Relaxed surfaces of LaB2Pd6KNa2 (R3m)

Miller indices refer to the conventional cell with roughly a = 5.7 Å, c = 24.0 Å. A slab's termination, or an adsorbate's site, needn't be the most stable one. Unless it was free, the lattice is the bulk crystal's, which may come from another functional.

A (0001) slab (8 B, 4 K, 4 La, 8 Na and 24 Pd atoms), relaxed in r2SCAN with the first 18 atoms held:
48
Lattice="5.6369 0 0 0 9.7635 0 0 0 31.8445" pbc="T T F"
Pd 0 1.62 13.305
Pd 1.416 4.072 13.305
Pd 4.221 4.072 13.305
Pd 2.818 6.501 13.305
Pd 1.403 8.954 13.305
Pd 4.234 8.954 13.305
K 2.818 1.627 15.439
K 0 6.509 15.439
Na 0 3.254 15.922
Na 2.818 8.136 15.922
Na 0 0 16.448
Na 2.818 4.882 16.448
Pd 1.407 2.442 18.528
Pd 4.23 2.442 18.528
Pd 0 4.879 18.528
Pd 1.412 7.324 18.528
Pd 4.225 7.324 18.528
Pd 2.818 9.761 18.528
Na 0 9.672 7.985
Na 2.818 2.471 8.422
Na 0 5.847 8.471
Pd 0 1.635 10.411
Pd 2.818 6.498 10.408
Pd 1.41 8.937 10.435
Pd 4.227 8.937 10.435
Pd 1.407 4.076 10.453
Pd 4.23 4.076 10.453
B 0 0.009 11.841
La 2.818 1.6 11.826
B 2.818 4.892 11.849
B 0 3.255 11.881
La 0 6.537 11.856
B 2.818 8.113 11.867
La 0 0.012 19.984
B 2.818 1.625 19.967
B 0 3.272 19.962
La 2.818 4.868 19.969
B 0 6.498 19.963
B 2.818 8.139 19.954
Pd 1.406 2.45 21.398
Pd 4.231 2.45 21.398
Pd 0 4.89 21.417
Pd 1.412 7.317 21.384
Pd 4.225 7.317 21.384
Pd 2.818 9.758 21.416
K 2.818 5.372 23.739
K 0 9.068 23.806
Na 2.818 1.718 23.864

A (10-11) slab (6 B, 3 K, 3 La, 6 Na and 18 Pd atoms), relaxed in r2SCAN with the first 12 atoms held:
36
Lattice="5.6369 0 0 -2.8185 8.2641 0 0 0 29.106" pbc="T T F"
K 2.818 4.454 12.606
Pd 0 2.362 13.034
La 2.818 0.911 13.318
Pd 2.818 7.803 13.596
Na 0 5.763 14.003
B 0 1.259 14.908
Pd 1.403 2.841 15.416
Pd 4.234 2.841 15.416
Na 2.818 5.568 15.702
Pd 1.407 0.019 15.985
Pd 4.23 0.019 15.985
B 2.818 1.595 16.5
K 0 3.699 6.84
Pd 2.818 1.346 8.266
La 2.818 8.193 8.689
Pd 0 6.834 8.805
Na 2.818 4.373 9.084
B 2.818 0.263 10.042
Pd 1.402 1.859 10.61
Pd 4.235 1.859 10.61
Na 0 4.571 10.693
Pd -1.409 7.305 11.207
Pd 1.409 7.305 11.207
B 0 0.633 11.726
K 0 5.512 17.658
Pd 2.818 3.304 17.811
La 0 1.825 18.112
Pd 2.818 0.47 18.357
Na 2.818 6.632 19.536
B 2.818 2.192 19.711
Pd 1.401 3.723 20.18
Pd 4.236 3.723 20.18
Pd 1.397 0.946 20.68
Pd 4.24 0.946 20.68
B 0 2.452 21.004
Na 0 6.349 21.446

A (01-12) slab (6 B, 3 K, 3 La, 6 Na and 18 Pd atoms), relaxed in r2SCAN with the first 12 atoms held:
36
Lattice="5.6369 0 0 0 8.7315 0 0 0 28.4413" pbc="T T F"
K 2.818 1.486 12.35
B 0 6.284 12.524
Pd 1.407 4.656 12.745
Pd 4.23 4.656 12.745
Pd 1.403 7.328 13.816
Pd 4.234 7.328 13.816
B 2.818 5.692 14.039
Na 0 1.815 14.236
Pd 2.818 3.744 15.014
Na 2.818 0.721 15.55
La 0 5.045 15.533
Pd 2.818 6.414 16.091
K 0 0.046 6.459
B 2.818 7.958 8.223
Pd 1.424 6.424 8.294
Pd 4.212 6.424 8.294
Na 2.818 3.567 8.683
Pd 1.437 0.337 9.314
Pd 4.2 0.337 9.314
B 0 7.491 9.509
Pd 0 5.545 10.503
Na 0 2.676 10.552
La 2.818 6.76 10.978
Pd 0 8.224 11.567
K 0 8.375 17.008
B 2.818 4.491 17.061
Pd 1.421 2.838 17.263
Pd 4.216 2.838 17.263
Pd 1.416 5.496 18.394
Pd 4.221 5.496 18.394
B 0 3.781 18.605
Na 2.818 8.336 18.929
Pd 0 1.839 19.476
La 2.818 3.287 19.927
Pd 0 4.393 20.56
Na 0 7.402 20.658

A (0001) slab (4 B, 2 K, 2 La, 4 Na and 12 Pd atoms), relaxed in r2SCAN with the first 9 atoms held:
24
Lattice="5.6369 0 0 -2.8185 4.8817 0 0 0 31.3617" pbc="T T F"
Pd 0 1.62 13.305
Pd -1.416 4.072 13.305
Pd 1.416 4.072 13.305
K 2.818 1.627 15.439
Na 0 3.254 15.922
Na 0 0 16.448
Pd -1.407 2.442 18.528
Pd 1.407 2.442 18.528
Pd 0 4.879 18.528
Na 0 0 7.883
Na 2.818 1.627 8.662
Pd 0 1.626 10.419
Pd -1.41 4.069 10.419
Pd 1.41 4.069 10.419
B 0 0 11.828
La 2.818 1.627 11.923
B 0 3.254 11.858
La 0 0 19.945
B 2.818 1.627 19.975
B 0 3.254 19.979
Pd -1.409 2.441 21.405
Pd 1.409 2.441 21.405
Pd 0 4.881 21.405
K 0 0 23.654

A (10-14) slab (6 B, 3 K, 3 La, 6 Na and 18 Pd atoms), relaxed in r2SCAN with the first 15 atoms held:
36
Lattice="5.6369 0 0 0 10.393 0 0 0 26.9504" pbc="T T F"
Pd 1.412 0.396 11.519
Pd 4.225 0.396 11.519
Pd 0 4.175 11.626
La 2.818 3.018 12.546
Na 2.818 8.249 12.518
Pd 0 1.928 13.425
Pd 1.403 5.697 13.52
Pd 4.234 5.697 13.52
B 0 4.058 13.797
K 0 8.892 14.089
Na 2.818 0.304 14.726
B 2.818 5.09 15.056
Pd 1.407 3.454 15.325
Pd 4.23 3.454 15.325
Pd 2.818 7.232 15.432
Na 0 3.111 7.169
Pd 2.818 1.057 7.887
La 0 10.315 8.934
K 2.818 5.64 9.274
Pd 2.818 9.237 9.642
Pd 1.393 2.59 9.704
Pd 4.244 2.59 9.704
B 2.818 0.929 9.927
Na 0 7.191 11.054
B 0 2.043 11.263
La 0 6.068 16.324
Na 0 1.083 16.72
Pd 2.818 4.972 17.223
Pd 1.397 8.771 17.219
Pd 4.24 8.771 17.219
B 2.818 7.151 17.567
B 0 8.063 18.572
Pd 1.393 6.582 19.019
Pd 4.244 6.582 19.019
Na 0 3.951 19.083
K 2.818 9.367 20.06

A (21-37) slab (14 B, 7 K, 7 La, 14 Na and 42 Pd atoms), relaxed in r2SCAN with the first 29 atoms held:
84
Lattice="11.8232 0 0 -2.4169 11.5736 0 0 0 27.0429" pbc="T T F"
B 0.88 6.149 11.764
Pd 8.811 3.819 11.889
Na 5.907 4.808 12.028
Pd 2.989 5.801 12.165
B 10.922 3.478 12.3
Pd -0.993 5.615 12.705
Pd 3.709 11.398 12.708
K 3.785 2.415 12.797
La 9.101 0.84 12.863
Na 0.267 10.765 12.867
Pd 0.307 1.806 12.991
Pd 5.014 7.603 12.983
B 4.911 9.736 13.393
Pd 1.019 7.406 13.519
Na 9.939 8.395 13.657
Pd 7.02 9.388 13.794
B 3.13 7.065 13.929
Pd 10.157 3.412 14.338
Pd 3.038 9.203 14.335
K 7.816 6.002 14.427
Na 6.716 2.778 14.497
La 1.309 4.427 14.493
Pd 4.339 5.393 14.62
Pd 9.045 11.19 14.612
B 11.359 1.75 15.023
Pd 5.05 10.993 15.148
Na 4.564 0.409 15.286
Pd 1.645 1.402 15.423
B 7.162 10.652 15.559
K -0.049 9.557 6.297
Na 0.186 1.534 7.723
Pd 3.548 0.713 8.031
Na 7.275 9.826 8.011
Pd 9.264 2.677 8.134
La 6.344 1.599 8.233
Pd 2.237 8.507 8.268
K 5.156 6.744 8.384
B 2.166 10.578 8.636
Pd -1.684 8.088 8.839
Pd 4.282 10.283 8.932
Na 3.138 3.795 9.101
B 0.375 7.944 9.147
Pd 7.456 4.273 9.494
La 10.453 5.249 9.549
Pd 0.32 10.038 9.549
Pd 8.737 0.473 9.711
Pd 1.558 6.26 9.739
B 8.643 2.653 10.095
Pd 4.775 0.238 10.402
Na 1.854 1.267 10.39
Pd 10.766 2.284 10.505
B 4.508 11.494 10.719
K 9.103 10.437 10.933
Na 7.774 7.322 11.031
Pd 6.799 2.055 11.14
Pd -0.335 7.82 11.175
La 2.753 8.737 11.203
Pd 0.956 4.033 11.323
Pd 5.708 9.804 11.356
Pd 9.483 1.222 15.944
Pd 2.334 6.964 15.945
La 5.29 8.063 16.105
Pd 8.407 9.014 16.182
Pd 3.666 3.181 16.269
K 0.15 9.431 16.256
B 3.561 5.267 16.639
Pd -0.298 2.979 16.772
Na -1.18 6.053 16.811
Pd 5.7 5.02 16.985
B 1.784 2.666 17.167
Na 8.355 3.531 17.509
Pd 1.696 4.754 17.529
Pd 6.475 10.618 17.576
La 11.753 0.07 17.731
Pd 7.694 6.836 17.794
Pd 2.724 0.957 17.857
B 7.596 8.941 18.204
Pd 3.744 6.59 18.293
Na 3.501 10.47 18.296
B 5.811 6.382 18.511
Pd 9.612 8.783 18.558
Pd 5.74 8.391 19.024
Na 1.021 7.351 19.169
K 4.08 3.557 19.571

A (02-21) slab (10 B, 5 K, 5 La, 10 Na and 30 Pd atoms), relaxed in r2SCAN with the first 19 atoms held:
60
Lattice="5.6369 0 0 -2.8185 16.286 0 0 0 27.3802" pbc="T T F"
B 2.818 7.567 11.869
Na 2.818 11.599 12.274
B 2.818 15.613 12.677
Na 0 3.897 13.136
Pd 2.818 5.967 13.347
Pd -1.412 14.11 13.343
Pd 1.412 14.11 13.343
La 0 7.361 13.484
Pd 1.403 0.689 13.628
Pd 4.234 0.689 13.628
Pd 2.818 8.831 13.639
K 0 10.956 13.845
B 0 15.466 14.298
Na 2.818 3.212 14.703
B 2.818 7.226 15.106
Na 2.818 11.797 15.565
Pd 1.412 5.724 15.771
Pd 4.225 5.724 15.771
Pd 0 13.866 15.776
Na 2.818 2.169 6.591
K 2.819 11.669 7.675
B 0 15.942 8.088
Pd 0 6.589 8.514
Pd -1.388 14.501 8.616
Pd 1.388 14.501 8.616
Pd 1.401 0.999 8.784
Pd 4.236 0.999 8.784
La 2.818 7.729 8.837
Pd 0 9.309 8.809
Na 0 3.718 9.087
B 2.818 15.829 9.465
B 0 7.768 10.211
Na 0 12.105 10.167
Pd 1.388 6.201 10.944
Pd 4.249 6.201 10.944
K 2.818 3.124 11.04
Pd 2.818 14.268 10.974
La 0 15.667 11.086
Pd 0 0.888 11.21
Pd -1.422 9.096 11.19
Pd 1.422 9.096 11.19
La 2.819 15.28 15.873
Pd 2.819 0.444 16.043
Pd -1.425 8.61 16.074
Pd 1.426 8.611 16.074
K 0 2.629 16.609
B 0 7.093 16.778
Na 0 11.066 17.373
B 0 15.123 17.542
Pd -1.427 13.662 18.128
Pd 1.427 13.662 18.128
Pd -0.001 5.556 18.191
La 2.819 6.943 18.161
Pd 1.42 0.15 18.458
Pd 4.217 0.15 18.458
Pd 0.001 8.3 18.479
Na 2.819 2.901 18.684
B 2.819 14.983 18.901
K 2.818 10.983 19.678
Na 0 0.938 20.798
